Relaxed structures from a DFT study of these cases, among others:
- the reaction Al* + F* + C2H6(g) → Al(C2H5)* + HF(g) at a top Al atom (originally bonded to 5 F) on α-AlF3(01-12) at its fivefold site
- the reaction Al(C2H5)* + 2 F* → Al vacancy + AlF2(C2H5)(g) at a top Al atom (originally bonded to 5 F) on α-AlF3(01-12) at its fivefold site
- the reaction Al* + 3 F* → Al vacancy + AlF3(g) at a top Al atom (originally bonded to 5 F) on α-AlF3(01-12) at its fivefold site
- the reaction Al* + 3 F* + C2H6(g) → Al vacancy + AlF2(C2H5)(g) + HF(g) at a top Al atom (originally bonded to 5 F) on α-AlF3(01-12) at its fivefold site
- the vacancy left by removing a top Al atom (originally bonded to 5 F) and 3 F on α-AlF3(01-12) at its fivefold site
- the etch reaction AlF3(s) + C2H6(g) → AlF2(C2H5)(g) + HF(g) of bulk AlF3 (R-3c)
- gaseous AlF2(C2H5)
- the reaction Al* + F* + Zn(C2H5)2(g) → Al(C2H5)* + ZnF(C2H5)(g) at a top Al atom (originally bonded to 5 F) on α-AlF3(01-12) at its fivefold site

They can include metastable forms and reference structures, such as a clean host or a free molecule. Learned potentials proposed many of the starting structures, and made any amorphous part.

A slab (Al48C2F143H5), relaxed in r2SCAN+rVV10 with the first 56 atoms held:
198
Lattice="13.872 0 0 0.5614 13.8607 0 0 0 30" pbc="T T F"
F 6.68 0.451 6
F 13.616 0.451 6.001
F 3.353 3.916 6
F 10.285 3.914 6.001
F 6.958 7.379 6.001
F 13.898 7.383 6
F 3.633 10.847 6
F 10.57 10.849 6
F 1.965 0.369 7.363
F 8.901 0.369 7.363
F 3.991 1.794 7.396
F 10.927 1.794 7.397
F 5.574 3.834 7.363
F 12.509 3.834 7.362
F 0.663 5.26 7.395
F 7.6 5.259 7.396
F 2.246 7.3 7.363
F 9.181 7.299 7.362
F 4.272 8.725 7.396
F 11.207 8.725 7.395
F 5.854 10.765 7.363
F 12.791 10.765 7.363
F 0.944 12.19 7.396
F 7.88 12.19 7.396
Al 0.153 0.141 7.579
Al 7.089 0.141 7.579
Al 3.762 3.606 7.579
Al 10.697 3.606 7.58
Al 0.434 7.072 7.579
Al 7.37 7.071 7.579
Al 4.042 10.536 7.579
Al 10.978 10.537 7.579
Al 3.605 0.18 7.966
Al 10.541 0.18 7.967
Al 0.277 3.646 7.966
Al 7.214 3.645 7.967
Al 3.886 7.111 7.966
Al 10.822 7.111 7.965
Al 0.559 10.576 7.966
Al 7.494 10.576 7.966
F 6.93 1.913 8.076
F 13.866 1.913 8.076
F 2.002 3.298 8.083
F 8.938 3.297 8.086
F 3.603 5.378 8.076
F 10.539 5.378 8.075
F 5.611 6.763 8.085
F 12.546 6.763 8.082
F 7.211 8.843 8.075
F 14.147 8.843 8.077
F 2.283 10.227 8.084
F 9.219 10.228 8.083
F 3.883 12.308 8.076
F 10.819 12.308 8.077
F 5.891 13.693 8.084
F 12.827 13.693 8.084
F 4.14 3.339 9.416
F 0.813 6.808 9.423
F 7.745 6.812 9.426
F 4.422 10.273 9.424
F 11.354 10.256 9.418
F 1.101 13.726 9.419
F 8.027 13.731 9.423
F 11.045 3.363 9.482
F 3.297 0.603 9.617
F 10.203 0.619 9.596
F 6.93 4.076 9.617
F 13.85 4.067 9.615
F 3.572 7.541 9.614
F 10.513 7.515 9.622
F 7.181 11.004 9.615
F 14.114 11.002 9.615
F 11.485 12.395 10.821
F 5.465 0.603 10.899
F 12.396 0.578 10.853
F 0.69 2.002 10.874
F 7.609 2.013 10.877
F 2.138 4.067 10.867
F 4.275 5.489 10.878
F 5.734 7.541 10.879
F 12.672 7.527 10.875
F 0.945 8.951 10.884
F 7.879 8.954 10.884
F 2.408 10.999 10.877
F 9.344 10.997 10.885
F 4.558 12.416 10.882
F 9.076 4.057 10.987
F 11.213 5.472 10.959
Al 0.28 0.276 11.131
Al 7.216 0.28 11.137
Al 3.881 3.746 11.133
Al 0.548 7.203 11.141
Al 7.486 7.211 11.145
Al 4.16 10.676 11.139
Al 11.095 10.663 11.132
Al 10.678 0.263 11.281
Al 10.833 3.732 11.276
Al 4.022 7.216 11.35
Al 0.696 10.676 11.348
Al 3.745 0.285 11.351
Al 0.428 3.738 11.353
Al 7.35 3.75 11.356
Al 10.959 7.201 11.366
Al 7.629 10.678 11.35
F 3.49 2.044 11.614
F 10.44 1.989 11.632
F 5.59 3.417 11.578
F 12.573 3.374 11.605
F 7.087 5.518 11.612
F 14.046 5.504 11.617
F 2.27 6.894 11.611
F 9.198 6.9 11.62
F 3.771 8.982 11.614
F 10.707 8.979 11.609
F 5.877 10.36 11.618
F 12.812 10.361 11.616
F 7.382 12.443 11.618
F 14.32 12.441 11.614
F 2.553 13.812 11.622
F 9.496 13.795 11.6
F 6.97 0.745 12.89
F 13.808 0.735 12.877
F 3.597 4.212 12.872
F 7.172 7.69 12.881
F 14.116 7.685 12.872
F 3.85 11.146 12.877
F 10.795 11.158 12.882
F 10.631 4.103 13.013
F 11.623 13.702 12.99
F 4.151 0.006 13.066
F 0.871 3.447 13.054
F 7.631 3.463 13.07
F 4.411 6.953 13.071
F 11.358 6.99 13.078
F 1.087 10.425 13.074
F 8.022 10.407 13.074
F 11.196 1.98 14.226
F 2.132 0.649 14.375
F 4.283 2.143 14.399
F 12.742 4.087 14.356
F 0.975 5.625 14.37
F 7.84 5.628 14.425
F 2.396 7.601 14.415
F 9.323 7.596 14.429
F 4.541 9.091 14.415
F 11.494 9.089 14.425
F 6.005 11.045 14.43
F 12.941 11.071 14.406
F 8.169 12.547 14.374
F 1.217 12.562 14.433
Al 0.399 0.439 14.515
Al 7.299 0.408 14.547
Al 3.979 3.887 14.527
F 5.713 4.111 14.496
Al 0.655 7.35 14.518
Al 7.588 7.361 14.53
Al 4.258 10.822 14.525
Al 11.211 10.806 14.525
Al 10.88 0.346 14.687
F 9.095 0.585 14.656
Al 3.884 0.408 14.897
F 9.213 3.499 14.943
Al 11.012 3.778 14.875
Al 0.56 3.887 14.89
Al 7.495 3.87 14.909
Al 4.152 7.34 14.912
Al 11.096 7.303 14.92
Al 0.835 10.797 14.912
Al 7.771 10.803 14.904
F 5.677 0.062 15.1
F 12.612 0.089 15.115
F 7.161 2.034 15.15
F 2.366 3.54 15.087
F 3.833 5.544 15.117
F 10.775 5.565 15.098
F 12.915 7.025 15.108
F 5.954 7.056 15.107
F 0.518 9.009 15.118
F 7.465 9.018 15.144
F 2.63 10.505 15.108
F 9.586 10.537 15.106
F 4.125 12.469 15.123
F 0.265 2.053 15.157
F 11.117 12.499 15.196
F 3.578 0.822 16.477
H 10.979 0.914 16.547
F 7.262 4.237 16.518
F 0.368 4.336 16.481
F 3.858 7.762 16.493
F 10.824 7.789 16.491
F 0.513 11.227 16.488
F 7.512 11.277 16.479
C 11.267 3.125 16.732
H 9.483 1.848 16.881
H 12.314 3.06 17.037
C 10.555 1.82 17.078
H 10.833 3.881 17.4
H 10.693 1.487 18.11

A slab (Al48C2F143H5), relaxed in r2SCAN+rVV10 with the first 56 atoms held:
198
Lattice="13.872 0 0 0.5614 13.8607 0 0 0 30" pbc="T T F"
F 6.68 0.451 6
F 13.616 0.451 6.001
F 3.353 3.916 6
F 10.285 3.914 6.001
F 6.958 7.379 6.001
F 13.898 7.383 6
F 3.633 10.847 6
F 10.57 10.849 6
F 1.965 0.369 7.363
F 8.901 0.369 7.363
F 3.991 1.794 7.396
F 10.927 1.794 7.397
F 5.574 3.834 7.363
F 12.509 3.834 7.362
F 0.663 5.26 7.395
F 7.6 5.259 7.396
F 2.246 7.3 7.363
F 9.181 7.299 7.362
F 4.272 8.725 7.396
F 11.207 8.725 7.395
F 5.854 10.765 7.363
F 12.791 10.765 7.363
F 0.944 12.19 7.396
F 7.88 12.19 7.396
Al 0.153 0.141 7.579
Al 7.089 0.141 7.579
Al 3.762 3.606 7.579
Al 10.697 3.606 7.58
Al 0.434 7.072 7.579
Al 7.37 7.071 7.579
Al 4.042 10.536 7.579
Al 10.978 10.537 7.579
Al 3.605 0.18 7.966
Al 10.541 0.18 7.967
Al 0.277 3.646 7.966
Al 7.214 3.645 7.967
Al 3.886 7.111 7.966
Al 10.822 7.111 7.965
Al 0.559 10.576 7.966
Al 7.494 10.576 7.966
F 6.93 1.913 8.076
F 13.866 1.913 8.076
F 2.002 3.298 8.083
F 8.938 3.297 8.086
F 3.603 5.378 8.076
F 10.539 5.378 8.075
F 5.611 6.763 8.085
F 12.546 6.763 8.082
F 7.211 8.843 8.075
F 14.147 8.843 8.077
F 2.283 10.227 8.084
F 9.219 10.228 8.083
F 3.883 12.308 8.076
F 10.819 12.308 8.077
F 5.891 13.693 8.084
F 12.827 13.693 8.084
F 4.141 3.341 9.421
F 0.818 6.806 9.421
F 7.741 6.806 9.43
F 4.42 10.272 9.425
F 11.352 10.267 9.416
F 1.097 13.734 9.424
F 8.022 13.726 9.42
F 11.049 3.373 9.487
F 3.297 0.612 9.615
F 10.226 0.591 9.616
F 6.891 4.115 9.588
F 13.865 4.067 9.62
F 3.577 7.539 9.616
F 10.502 7.504 9.618
F 7.177 10.993 9.618
F 14.117 11.001 9.615
F 7.606 2.016 10.839
F 5.46 0.603 10.882
F 12.397 0.589 10.877
F 0.696 2.011 10.874
F 2.154 4.079 10.91
F 9.067 4.067 10.943
F 4.286 5.488 10.883
F 5.736 7.529 10.89
F 12.672 7.525 10.857
F 0.949 8.948 10.88
F 7.867 8.941 10.913
F 2.409 10.997 10.876
F 9.333 10.993 10.876
F 4.559 12.418 10.88
F 11.486 12.4 10.869
F 11.209 5.47 10.977
Al 0.274 0.281 11.142
Al 7.212 0.274 11.134
Al 3.891 3.746 11.138
Al 0.545 7.205 11.139
Al 7.487 7.203 11.147
Al 4.156 10.68 11.14
Al 11.092 10.668 11.134
Al 3.742 0.285 11.348
Al 7.354 3.748 11.259
Al 10.832 3.73 11.296
Al 10.684 0.267 11.355
Al 0.427 3.739 11.363
Al 4.017 7.219 11.352
Al 10.96 7.205 11.357
Al 0.692 10.676 11.351
Al 7.626 10.678 11.356
F 10.415 2.006 11.624
F 3.502 2.051 11.624
F 5.615 3.405 11.561
F 12.571 3.385 11.625
F 7.092 5.495 11.616
F 14.045 5.506 11.613
F 2.271 6.891 11.612
F 9.194 6.889 11.619
F 3.773 8.982 11.617
F 10.695 8.974 11.583
F 12.812 10.349 11.608
F 5.871 10.36 11.616
F 7.372 12.443 11.624
F 14.323 12.44 11.615
F 2.558 13.816 11.616
F 9.476 13.805 11.607
F 13.846 0.746 12.88
F 6.904 0.779 12.877
F 3.728 4.222 12.904
F 7.153 7.595 12.908
F 14.109 7.683 12.87
F 10.777 11.116 12.868
F 3.852 11.153 12.88
F 7.642 3.455 13.001
F 10.558 4.076 13.029
F 4.142 0.009 13.069
F 0.89 3.458 13.057
F 4.407 6.957 13.077
F 11.367 7.021 13.06
F 1.093 10.411 13.068
F 8.001 10.387 13.076
F 11.628 13.805 13.059
F 12.757 4.131 14.346
F 2.13 0.647 14.427
F 9.032 0.647 14.395
F 11.189 2.063 14.371
F 4.346 2.161 14.355
F 0.986 5.63 14.36
F 2.389 7.6 14.415
F 9.277 7.562 14.381
F 4.535 9.095 14.431
F 11.475 9.078 14.436
F 5.999 11.042 14.426
F 12.941 11.033 14.397
F 8.154 12.529 14.373
F 1.227 12.553 14.413
Al 0.37 0.432 14.535
Al 7.321 0.394 14.515
Al 0.637 7.346 14.521
Al 4.254 10.836 14.532
Al 11.195 10.807 14.519
Al 3.992 3.872 14.571
Al 7.566 7.367 14.566
Al 7.542 3.77 14.693
F 7.779 5.559 14.712
Al 3.892 0.416 14.893
Al 10.827 0.4 14.907
Al 0.563 3.884 14.892
F 5.79 4.08 14.863
Al 11.081 7.313 14.898
Al 4.125 7.356 14.909
Al 0.823 10.804 14.907
Al 7.77 10.801 14.913
Al 11.064 3.808 14.974
F 10.701 5.597 14.987
F 5.7 0.095 15.093
F 12.629 0.081 15.123
F 0.264 2.074 15.144
F 2.388 3.515 15.079
F 9.16 3.536 15.119
F 3.859 5.535 15.114
F 5.931 7.049 15.123
F 12.896 7.017 15.112
F 0.52 9 15.121
F 2.632 10.511 15.105
F 9.557 10.483 15.088
F 11.062 12.445 15.105
F 4.144 12.484 15.147
F 7.169 2.078 15.176
F 7.436 9.007 15.162
F 10.439 0.694 16.497
F 3.659 0.912 16.463
F 0.459 4.361 16.479
F 3.848 7.728 16.505
F 10.74 7.752 16.469
F 0.532 11.218 16.489
F 7.485 11.258 16.485
C 11.383 3.634 16.897
H 11.955 2.732 17.137
H 12.04 4.46 17.188
H 9.491 2.804 17.614
H 9.542 4.578 17.615
C 10.133 3.67 17.789
H 10.385 3.669 18.853

A slab (Al48C2F143H5), relaxed in r2SCAN+rVV10 with the first 56 atoms held:
198
Lattice="13.872 0 0 0.5614 13.8607 0 0 0 30" pbc="T T F"
F 6.68 0.451 6
F 13.616 0.451 6.001
F 3.353 3.916 6
F 10.285 3.914 6.001
F 6.958 7.379 6.001
F 13.898 7.383 6
F 3.633 10.847 6
F 10.57 10.849 6
F 1.965 0.369 7.363
F 8.901 0.369 7.363
F 3.991 1.794 7.396
F 10.927 1.794 7.397
F 5.574 3.834 7.363
F 12.509 3.834 7.362
F 0.663 5.26 7.395
F 7.6 5.259 7.396
F 2.246 7.3 7.363
F 9.181 7.299 7.362
F 4.272 8.725 7.396
F 11.207 8.725 7.395
F 5.854 10.765 7.363
F 12.791 10.765 7.363
F 0.944 12.19 7.396
F 7.88 12.19 7.396
Al 0.153 0.141 7.579
Al 7.089 0.141 7.579
Al 3.762 3.606 7.579
Al 10.697 3.606 7.58
Al 0.434 7.072 7.579
Al 7.37 7.071 7.579
Al 4.042 10.536 7.579
Al 10.978 10.537 7.579
Al 3.605 0.18 7.966
Al 10.541 0.18 7.967
Al 0.277 3.646 7.966
Al 7.214 3.645 7.967
Al 3.886 7.111 7.966
Al 10.822 7.111 7.965
Al 0.559 10.576 7.966
Al 7.494 10.576 7.966
F 6.93 1.913 8.076
F 13.866 1.913 8.076
F 2.002 3.298 8.083
F 8.938 3.297 8.086
F 3.603 5.378 8.076
F 10.539 5.378 8.075
F 5.611 6.763 8.085
F 12.546 6.763 8.082
F 7.211 8.843 8.075
F 14.147 8.843 8.077
F 2.283 10.227 8.084
F 9.219 10.228 8.083
F 3.883 12.308 8.076
F 10.819 12.308 8.077
F 5.891 13.693 8.084
F 12.827 13.693 8.084
F 4.142 3.342 9.417
F 0.826 6.805 9.416
F 7.75 6.811 9.428
F 4.421 10.271 9.426
F 11.355 10.263 9.421
F 1.09 13.728 9.426
F 8.022 13.733 9.422
F 11.039 3.366 9.489
F 3.286 0.601 9.615
F 10.233 0.585 9.621
F 6.933 4.08 9.62
F 13.85 4.073 9.613
F 3.578 7.541 9.617
F 10.464 7.555 9.586
F 7.185 10.995 9.617
F 14.114 10.996 9.616
F 12.675 7.532 10.815
F 5.448 0.594 10.872
F 12.392 0.579 10.88
F 0.685 2.006 10.877
F 7.603 2.017 10.882
F 2.137 4.075 10.868
F 4.277 5.494 10.874
F 11.217 5.483 10.901
F 5.745 7.546 10.9
F 0.95 8.944 10.884
F 7.888 8.95 10.89
F 2.408 10.991 10.878
F 9.347 10.986 10.897
F 4.552 12.411 10.886
F 11.482 12.388 10.91
F 9.075 4.075 10.984
Al 0.268 0.278 11.147
Al 7.204 0.283 11.14
Al 3.883 3.747 11.132
Al 0.554 7.203 11.127
Al 7.493 7.207 11.144
Al 4.159 10.676 11.141
Al 11.099 10.659 11.136
Al 10.957 7.199 11.249
Al 0.424 3.739 11.348
Al 10.826 3.739 11.306
Al 0.697 10.676 11.349
Al 3.736 0.285 11.351
Al 10.676 0.274 11.361
Al 7.358 3.748 11.363
Al 4.026 7.216 11.352
Al 7.627 10.68 11.355
F 3.491 2.048 11.609
F 5.596 3.426 11.586
F 12.571 3.391 11.608
F 7.093 5.524 11.622
F 14.037 5.516 11.605
F 2.268 6.899 11.623
F 9.221 6.895 11.617
F 3.771 8.978 11.617
F 10.717 8.951 11.584
F 12.816 10.335 11.609
F 5.875 10.351 11.617
F 7.375 12.437 11.614
F 14.318 12.431 11.621
F 2.546 13.811 11.615
F 9.477 13.8 11.602
F 10.427 2.012 11.656
F 6.866 0.735 12.871
F 13.827 0.734 12.891
F 3.603 4.221 12.865
F 7.247 7.696 12.895
F 14.07 7.69 12.868
F 10.785 10.998 12.91
F 3.842 11.136 12.882
F 0.856 3.466 13.049
F 10.646 4.178 13.02
F 11.401 7.003 12.973
F 4.109 0.003 13.072
F 7.671 3.464 13.079
F 4.434 6.956 13.07
F 1.083 10.394 13.074
F 8.012 10.416 13.083
F 11.649 13.785 13.06
F 9.035 0.622 14.275
F 0.962 5.644 14.31
F 2.09 0.604 14.449
F 4.269 2.139 14.384
F 11.235 2.056 14.382
F 12.737 4.153 14.398
F 7.9 5.645 14.385
F 2.412 7.603 14.375
F 4.543 9.088 14.434
F 12.908 10.906 14.392
F 5.991 11.043 14.417
F 1.154 12.533 14.431
Al 7.309 0.433 14.518
Al 3.997 3.881 14.517
F 5.732 4.104 14.47
Al 0.683 7.345 14.497
Al 7.582 7.345 14.55
Al 4.246 10.823 14.533
F 8.145 12.543 14.455
Al 0.336 0.432 14.552
F 9.386 7.617 14.644
Al 11.174 10.796 14.574
Al 11.151 7.232 14.66
F 11.421 8.995 14.818
Al 3.874 0.409 14.911
Al 10.783 0.401 14.872
Al 0.568 3.891 14.884
Al 7.53 3.86 14.914
Al 4.158 7.33 14.908
Al 0.819 10.785 14.907
Al 7.736 10.813 14.919
F 9.261 3.547 15.005
F 5.673 0.092 15.082
F 0.254 2.089 15.138
F 2.374 3.548 15.059
Al 11.065 3.742 15.061
F 3.843 5.54 15.105
F 5.958 7.027 15.113
F 12.875 7.035 15.114
F 0.53 8.965 15.139
F 7.453 8.995 15.132
F 2.615 10.5 15.109
F 9.541 10.485 15.123
F 11.086 12.428 15.115
F 4.127 12.461 15.145
F 12.595 0.094 15.161
F 7.187 2.054 15.166
F 10.753 5.672 15.185
F 10.272 0.678 16.43
F 0.46 4.459 16.447
F 3.6 0.842 16.491
F 7.248 4.351 16.482
F 3.841 7.743 16.487
F 0.464 11.161 16.487
F 7.45 11.17 16.516
C 11.378 3.692 16.999
H 11.814 4.672 17.235
H 13.232 2.613 17.441
H 10.369 3.727 17.436
H 11.768 1.646 17.667
C 12.193 2.641 17.767
H 12.217 2.874 18.835
